Relaxed surfaces of CuCo2Ga4 (P4/mmm)

Miller indices refer to the conventional cell with roughly a = 5.8 Å, c = 2.8 Å. A slab's termination, or an adsorbate's site, needn't be the most stable one. Unless it was free, the lattice is the bulk crystal's, which may come from another functional.

A (110) slab (16 Co, 8 Cu and 32 Ga atoms), relaxed in r2SCAN with the first 22 atoms held:
56
Lattice="2.7885 0 0 0 16.2685 0 0 0 30.3882" pbc="T T F"
Ga 1.394 4.067 13.034
Ga 1.394 12.201 13.034
Co 0 2.034 13.163
Co 0 6.101 13.163
Co 0 10.168 13.163
Co 0 14.235 13.163
Ga 1.394 0 13.292
Ga 1.394 8.134 13.292
Ga 1.394 1.914 15.194
Cu 0 4.067 15.194
Ga 1.394 6.22 15.194
Ga 1.394 10.048 15.194
Cu 0 12.201 15.194
Ga 1.394 14.355 15.194
Ga 1.394 0 17.096
Ga 1.394 8.134 17.096
Co 0 2.034 17.225
Co 0 6.101 17.225
Co 0 10.168 17.225
Co 0 14.235 17.225
Ga 1.394 4.067 17.354
Ga 1.394 12.201 17.354
Cu 0 12.201 6.198
Ga 1.394 10.432 7.146
Ga 1.394 13.971 7.146
Ga 1.394 0.115 8.811
Ga 1.394 8.02 8.811
Ga 1.394 4.067 8.948
Co 0 10.084 9.126
Co 0 14.319 9.126
Co 0 2.06 9.212
Co 0 6.074 9.212
Ga 1.394 12.201 9.282
Ga 1.394 2.174 11.135
Ga 1.394 5.96 11.135
Cu 0 8.137 11.102
Ga 1.394 10.269 11.138
Ga 1.394 14.134 11.138
Cu 0 16.266 11.102
Ga 1.394 2.135 19.25
Cu 0 0.003 19.286
Ga 1.394 5.999 19.25
Cu 0 8.132 19.287
Ga 1.394 10.308 19.253
Ga 1.394 14.094 19.253
Ga 1.394 4.067 21.106
Co 0 10.194 21.176
Co 0 14.208 21.176
Co 0 1.949 21.262
Co 0 6.185 21.263
Ga 1.394 12.201 21.44
Ga 1.394 8.249 21.578
Ga 1.394 16.154 21.577
Ga 1.394 2.298 23.242
Ga 1.394 5.836 23.242
Cu 0 4.067 24.19

A (110) slab (8 Co, 4 Cu and 16 Ga atoms), relaxed in r2SCAN with the first 14 atoms held:
28
Lattice="2.7885 0 0 0 8.1342 0 0 0 28.4863" pbc="T T F"
Cu 0 0 11.132
Ga 1.394 2.153 11.132
Ga 1.394 5.981 11.132
Ga 1.394 4.067 13.034
Co 0 2.034 13.163
Co 0 6.101 13.163
Ga 1.394 0 13.292
Ga 1.394 1.914 15.194
Cu 0 4.067 15.194
Ga 1.394 6.22 15.194
Ga 1.394 0 17.096
Co 0 2.034 17.225
Co 0 6.101 17.225
Ga 1.394 4.067 17.354
Cu 0 4.067 6.683
Ga 1.394 2.07 7.064
Ga 1.394 6.064 7.064
Ga 1.394 0 8.872
Ga 1.394 4.067 9.064
Co 0 1.99 9.178
Co 0 6.144 9.178
Cu 0 0 19.272
Ga 1.394 2.159 19.256
Ga 1.394 5.975 19.255
Co 0 2.024 21.224
Co 0 6.11 21.223
Ga 1.394 4.067 21.464
Ga 1.394 0 21.635

A (201) slab (24 Co, 12 Cu and 48 Ga atoms), relaxed in r2SCAN with the first 28 atoms held:
84
Lattice="9.8625 0 0 -3.1536 9.3358 0 0 0 24.274" pbc="T T F"
Co 3.455 1.065 11.136
Co 8.386 1.065 11.136
Ga 5.92 1.178 11.073
Cu 0.201 3.399 11.136
Ga 7.499 3.366 11.077
Co 1.878 5.733 11.136
Co 6.809 5.733 11.136
Ga -0.588 5.846 11.073
Ga 0.991 8.034 11.077
Cu 3.555 8.067 11.136
Ga 0.989 0.953 11.2
Ga 2.765 3.433 11.195
Ga 4.344 5.621 11.2
Ga 6.12 8.101 11.195
Co 1.878 2.198 13.138
Co 6.809 2.198 13.138
Ga 4.344 2.311 13.074
Cu -1.376 4.532 13.138
Ga 5.922 4.499 13.079
Co 0.301 6.866 13.138
Co 5.232 6.866 13.138
Ga -2.164 6.979 13.074
Ga -0.586 9.167 13.079
Cu 1.978 9.2 13.138
Ga -0.588 2.086 13.201
Ga 1.188 4.566 13.197
Ga 2.767 6.754 13.201
Ga 4.543 9.234 13.197
Ga 0.741 1.197 6.938
Ga 2.464 3.587 6.93
Ga 4.095 5.864 6.938
Ga 5.818 8.255 6.93
Ga 5.861 1.143 7.032
Ga 7.512 3.447 7.018
Ga -0.647 5.811 7.032
Ga 1.004 8.115 7.018
Cu 3.31 1.168 7.083
Co 4.974 3.513 7.101
Cu 6.664 5.836 7.083
Co -1.534 8.18 7.101
Co 0.054 3.509 7.316
Co 3.408 8.177 7.316
Ga 9.044 2.207 9.046
Ga 2.536 6.875 9.046
Ga 7.515 0.068 9.058
Cu 1.767 2.272 9.128
Ga 4.333 2.277 9.126
Ga 5.944 4.509 9.128
Ga 1.007 4.736 9.058
Ga -2.175 6.945 9.126
Cu 5.121 6.94 9.128
Ga -0.564 9.177 9.128
Co 3.486 4.587 9.197
Co -3.022 9.255 9.197
Co -1.466 4.593 9.259
Co 1.888 9.261 9.259
Co 0.291 3.339 15.015
Co 3.646 8.007 15.015
Ga 1 0.987 15.148
Cu 3.566 0.991 15.146
Co 5.202 3.345 15.077
Ga 2.743 3.423 15.146
Ga 4.355 5.655 15.148
Cu 6.921 5.659 15.146
Co -1.306 8.012 15.077
Ga 6.097 8.091 15.146
Ga 6.151 1.057 15.228
Ga 7.68 3.196 15.216
Ga -0.357 5.725 15.228
Ga 1.172 7.864 15.216
Co -1.229 4.423 16.958
Co 2.125 9.091 16.958
Ga -0.528 2.121 17.242
Cu 2.023 2.095 17.191
Co 3.713 4.419 17.173
Ga 2.827 6.789 17.242
Cu 5.377 6.763 17.191
Co -2.795 9.087 17.173
Ga 4.592 2.067 17.336
Ga 6.223 4.345 17.344
Ga 1.176 4.485 17.256
Ga -1.916 6.735 17.336
Ga -0.285 9.013 17.344
Ga 4.53 9.153 17.256

A (210) slab (16 Co, 8 Cu and 32 Ga atoms), relaxed in r2SCAN with the first 22 atoms held:
56
Lattice="2.7885 0 0 0 25.7195 0 0 0 23.813" pbc="T T F"
Cu 0 1.283 10.32
Co 0 7.713 10.32
Cu 0 14.143 10.32
Co 0 20.573 10.32
Ga 1.394 5.743 10.839
Ga 1.394 18.602 10.839
Ga 1.394 12.1 11
Ga 1.394 24.96 11
Co 0 3.854 11.604
Co 0 16.714 11.604
Ga 1.394 8.468 12.209
Ga 1.394 21.328 12.209
Ga 1.394 1.965 12.369
Ga 1.394 14.825 12.369
Cu 0 6.425 12.889
Co 0 12.855 12.889
Cu 0 19.285 12.889
Co 0 25.715 12.889
Ga 1.394 10.885 13.409
Ga 1.394 23.744 13.409
Ga 1.394 4.382 13.569
Ga 1.394 17.242 13.569
Ga 1.394 10.765 7.193
Ga 1.394 23.625 7.193
Ga 1.394 4.475 7.295
Ga 1.394 17.334 7.295
Cu 0 8.814 7.741
Cu 0 21.673 7.741
Co 0 2.595 7.907
Co 0 15.455 7.907
Ga 1.394 0.632 8.085
Ga 1.394 13.492 8.085
Ga 1.394 6.83 8.303
Ga 1.394 19.69 8.303
Co 0 11.639 9.044
Co 0 24.499 9.044
Ga 1.394 3.306 9.7
Ga 1.394 16.166 9.7
Ga 1.394 9.68 9.768
Ga 1.394 22.539 9.768
Co 0 8.987 14.177
Co 0 21.847 14.177
Ga 1.394 0.528 14.848
Ga 1.394 13.388 14.848
Ga 1.394 7.156 15.099
Ga 1.394 20.015 15.099
Co 0 5.217 15.287
Co 0 18.077 15.287
Ga 1.394 9.931 15.961
Ga 1.394 22.791 15.961
Ga 1.394 3.546 16.286
Ga 1.394 16.406 16.286
Cu 0 11.889 16.472
Cu 0 24.749 16.472
Co 0 1.521 16.563
Co 0 14.38 16.563

A (111) slab (20 Co, 10 Cu and 40 Ga atoms), relaxed in r2SCAN with the first 20 atoms held:
70
Lattice="8.1342 0 0 0 9.8541 0 0 0 25.6346" pbc="T T F"
Ga 0 2.377 11.595
Ga 4.067 7.304 11.595
Ga 4.067 2.164 11.741
Cu 4.067 4.734 11.668
Ga 0 7.091 11.741
Cu 0 9.661 11.668
Ga 2.153 0.596 12.817
Ga 5.981 0.596 12.817
Co 2.034 3.06 12.817
Co 6.101 3.06 12.817
Ga 1.914 5.524 12.817
Ga 6.22 5.524 12.817
Co 2.034 7.987 12.817
Co 6.101 7.987 12.817
Ga 0 3.956 13.894
Ga 4.067 8.883 13.894
Cu 0 1.386 13.967
Ga 4.067 3.743 14.04
Cu 4.067 6.313 13.967
Ga 0 8.67 14.04
Cu 0.001 6.329 7.285
Ga 0 3.869 7.53
Ga 4.067 9.033 7.483
Cu 0.001 8.796 7.678
Ga 2.08 2.42 8.012
Ga 6.055 2.419 8.01
Ga 2.022 7.47 8.025
Ga 6.113 7.47 8.025
Co 1.969 5.002 8.346
Co 6.165 5.002 8.346
Co 2.098 0.044 8.402
Co 6.036 0.044 8.402
Cu 4.067 3.626 8.793
Ga 4.067 6.064 9.012
Ga 0 0.95 9.125
Ga 4.067 0.986 9.384
Ga 0 5.66 9.637
Ga 2.041 3.861 10.441
Ga 6.094 3.861 10.441
Ga 2.037 8.804 10.443
Ga 6.097 8.804 10.443
Co 1.959 1.424 10.625
Co 6.175 1.424 10.626
Co 2.097 6.364 10.61
Co 6.037 6.364 10.61
Co 2.108 4.696 15.009
Co 6.026 4.696 15.009
Co 1.97 9.61 15.025
Co 6.164 9.61 15.024
Ga 2.026 2.259 15.194
Ga 6.108 2.259 15.194
Ga 2.03 7.17 15.192
Ga 6.104 7.17 15.192
Ga 4.067 0.46 15.998
Ga 0 5.134 16.251
Ga 4.067 5.17 16.509
Ga 0 0.056 16.623
Cu 0 2.494 16.841
Co 1.969 6.076 17.233
Co 6.165 6.076 17.233
Co 2.098 1.118 17.289
Co 6.036 1.118 17.289
Ga 1.988 3.7 17.623
Ga 6.147 3.701 17.624
Ga 2.045 8.504 17.61
Ga 6.088 8.504 17.609
Cu 4.066 7.178 17.957
Ga 4.067 2.251 18.104
Ga 0 6.941 18.151
Cu 4.067 9.645 18.35
